Relaxed crystal structures

Rb2CrCl4F2 (I4/mmm), relaxed in r2SCAN+rVV10:
{"group": "I4/mmm", "cell": {"a": 6.865, "c": 9.189}, "sites": [["Rb", "4d", 0, 0.5, 0.25], ["Cr", "2a", 0, 0, 0], ["Cl", "8h", 0.2383, 0.2383, 0], ["F", "4e", 0, 0, 0.1945]]}

RbCdF3 (I4/mcm), relaxed in r2SCAN+rVV10:
{"group": "I4/mcm", "cell": {"a": 6.163, "c": 8.845}, "sites": [["Rb", "4b", 0, 0.5, 0.25], ["Cd", "4c", 0, 0, 0], ["F", "4a", 0, 0, 0.25], ["F", "8h", 0.2132, 0.7132, 0]]}

Rb2NaYF6 (I4/m), relaxed in r2SCAN+rVV10:
{"group": "I4/m", "cell": {"a": 6.173, "c": 8.827}, "sites": [["Rb", "4d", 0, 0.5, 0.25], ["Y", "2a", 0, 0, 0], ["Na", "2b", 0, 0, 0.5], ["F", "4e", 0, 0, 0.2447], ["F", "8h", 0.2762, 0.214, 0]]}

RbCaF3 (I4/mcm), relaxed in r2SCAN+rVV10:
{"group": "I4/mcm", "cell": {"a": 6.213, "c": 8.909}, "sites": [["Rb", "4b", 0, 0.5, 0.25], ["Ca", "4c", 0, 0, 0], ["F", "4a", 0, 0, 0.25], ["F", "8h", 0.2117, 0.7117, 0]]}
